Relaxed crystal structures

InAlS2 (C2/c), relaxed in r2SCAN:
{"group": "C2/c", "cell": {"a": 10.279, "b": 10.251, "c": 15.519, "beta": 95.49}, "sites": [["In", "8f", 0.4396, 0.3043, 0.1059], ["In", "8f", 0.2386, 0.1155, 0.3805], ["Al", "8f", 0.1088, 0.2154, 0.1665], ["Al", "8f", 0.1359, 0.4621, 0.3346], ["S", "4e", 0, 0.0808, 0.25], ["S", "4e", 0, 0.5905, 0.25], ["S", "8f", 0.2347, 0.1002, 0.0817], ["S", "8f", 0.2535, 0.3338, 0.253], ["S", "8f", 0.0336, 0.3299, 0.4228]]}

InAlSe2 (C2/c), relaxed in r2SCAN:
{"group": "C2/c", "cell": {"a": 10.795, "b": 10.764, "c": 16.049, "beta": 97.5}, "sites": [["In", "8f", 0.4336, 0.29, 0.1069], ["In", "8f", 0.2421, 0.1049, 0.3804], ["Al", "8f", 0.1045, 0.2022, 0.1653], ["Al", "8f", 0.1401, 0.4494, 0.3362], ["Se", "4e", 0, 0.0632, 0.25], ["Se", "4e", 0, 0.5808, 0.25], ["Se", "8f", 0.2251, 0.0871, 0.0756], ["Se", "8f", 0.257, 0.3214, 0.2532], ["Se", "8f", 0.0438, 0.3163, 0.4287]]}

TlIn2AlS4 (C2/c), relaxed in r2SCAN:
{"group": "C2/c", "cell": {"a": 10.689, "b": 10.701, "c": 15.428, "beta": 100.03}, "sites": [["Tl", "8f", 0.4666, 0.3227, 0.1114], ["In", "8f", 0.2556, 0.0958, 0.3785], ["Al", "8f", 0.0942, 0.1834, 0.1577], ["In", "8f", 0.1483, 0.4374, 0.3372], ["S", "4e", 0, 0.062, 0.25], ["S", "4e", 0, 0.5817, 0.25], ["S", "8f", 0.1785, 0.0521, 0.0697], ["S", "8f", 0.2481, 0.2986, 0.2387], ["S", "8f", 0.0586, 0.2879, 0.4327]]}

InAlSeS (C2/c), relaxed in r2SCAN:
{"group": "C2/c", "cell": {"a": 10.617, "b": 10.528, "c": 15.877, "beta": 98.62}, "sites": [["In", "8f", 0.43, 0.2848, 0.1175], ["In", "8f", 0.2419, 0.1, 0.3837], ["Al", "8f", 0.1018, 0.1945, 0.169], ["Al", "8f", 0.1412, 0.4412, 0.3311], ["S", "4e", 0, 0.064, 0.25], ["S", "4e", 0, 0.5662, 0.25], ["Se", "8f", 0.2201, 0.0786, 0.0779], ["S", "8f", 0.2484, 0.312, 0.2531], ["Se", "8f", 0.0493, 0.3092, 0.4286]]}

In4Al4Se3S5 (Cc), relaxed in r2SCAN:
{"group": "Cc", "cell": {"a": 10.556, "b": 10.414, "c": 15.832, "beta": 98.49}, "sites": [["In", "4a", 0.428, 0.2942, 0.1165], ["In", "4a", 0.5724, 0.2877, 0.3841], ["In", "4a", 0.2477, 0.1009, 0.3913], ["In", "4a", 0.7651, 0.0982, 0.1217], ["Al", "4a", 0.1077, 0.1961, 0.1765], ["Al", "4a", 0.9001, 0.1939, 0.3383], ["Al", "4a", 0.1488, 0.4468, 0.3386], ["Al", "4a", 0.8651, 0.4438, 0.1747], ["S", "4a", 0.0056, 0.0638, 0.2577], ["S", "4a", 0.0073, 0.5706, 0.2549], ["Se", "4a", 0.225, 0.0808, 0.0834], ["S", "4a", 0.7814, 0.0824, 0.4205], ["S", "4a", 0.2555, 0.3139, 0.261], ["S", "4a", 0.7558, 0.3126, 0.2516], ["Se", "4a", 0.0522, 0.3128, 0.4353], ["Se", "4a", 0.9577, 0.3109, 0.0774]]}

Tl3In5S8 (Cc), relaxed in r2SCAN:
{"group": "Cc", "cell": {"a": 11.007, "b": 11.068, "c": 15.209, "beta": 101.92}, "sites": [["Tl", "4a", 0.44, 0.2841, 0.115], ["Tl", "4a", 0.5375, 0.3261, 0.3784], ["In", "4a", 0.2641, 0.0922, 0.3914], ["Tl", "4a", 0.6966, 0.0455, 0.1232], ["In", "4a", 0.0926, 0.1828, 0.1528], ["In", "4a", 0.8997, 0.1767, 0.3436], ["In", "4a", 0.1508, 0.4291, 0.3548], ["In", "4a", 0.8492, 0.432, 0.162], ["S", "4a", -0.0162, 0.0441, 0.2372], ["S", "4a", -0.0033, 0.564, 0.2658], ["S", "4a", 0.2173, 0.0764, 0.0602], ["S", "4a", 0.8213, 0.0426, 0.4493], ["S", "4a", 0.2547, 0.3033, 0.2561], ["S", "4a", 0.7365, 0.2985, 0.2476], ["S", "4a", 0.0745, 0.2754, 0.4478], ["S", "4a", 0.9581, 0.329, 0.0554]]}

InAlSeS (Ima2), relaxed in r2SCAN:
{"group": "Ima2", "cell": {"a": 5.93, "b": 8.127, "c": 8.092}, "sites": [["Al", "4a", 0, 0, 0], ["S", "4b", 0.25, 0.1474, 0.148], ["Se", "4b", 0.25, 0.8372, 0.8345], ["In", "4b", 0.25, 0.5027, 0.9898]]}

In8Al8Se7S9 (P-1), relaxed in r2SCAN:
{"group": "P-1", "cell": {"a": 14.835, "b": 7.474, "c": 15.86, "alpha": 84.24, "beta": 96.45, "gamma": 90.67}, "sites": [["In", "2i", 0.3583, 0.8558, 0.1195], ["In", "2i", 0.8571, 0.8584, 0.1195], ["In", "2i", 0.4322, 0.7133, 0.3854], ["In", "2i", 0.9269, 0.7194, 0.3851], ["In", "2i", 0.1722, 0.8629, 0.3833], ["In", "2i", 0.6653, 0.8642, 0.385], ["In", "2i", 0.4248, 0.3447, 0.1139], ["In", "2i", 0.9269, 0.3439, 0.1169], ["Al", "2i", 0.1474, 0.0966, 0.1695], ["Al", "2i", 0.6454, 0.0939, 0.1698], ["Al", "2i", 0.0468, 0.301, 0.3324], ["Al", "2i", 0.5412, 0.3011, 0.3306], ["Al", "2i", 0.2943, 0.3069, 0.3318], ["Al", "2i", 0.7892, 0.3032, 0.3327], ["Al", "2i", 0.1489, 0.5864, 0.1695], ["Al", "2i", 0.6484, 0.5839, 0.1692], ["S", "2i", 0.0313, 0.068, 0.2511], ["S", "2i", 0.5278, 0.0674, 0.2496], ["S", "2i", 0.2833, 0.573, 0.2511], ["S", "2i", 0.7821, 0.5683, 0.2517], ["S", "2i", 0.2811, 0.0695, 0.2535], ["S", "2i", 0.7776, 0.0636, 0.256], ["S", "2i", 0.0308, 0.5638, 0.2481], ["S", "2i", 0.529, 0.5637, 0.246], ["S", "2i", 0.4284, 0.3109, 0.4141], ["Se", "2i", 0.9291, 0.3029, 0.4236], ["Se", "2i", 0.1471, 0.8611, 0.0784], ["Se", "2i", 0.647, 0.859, 0.0784], ["Se", "2i", 0.182, 0.2669, 0.4296], ["Se", "2i", 0.6754, 0.2657, 0.4291], ["Se", "2i", 0.1284, 0.3611, 0.0719], ["Se", "2i", 0.6283, 0.3581, 0.0719]]}
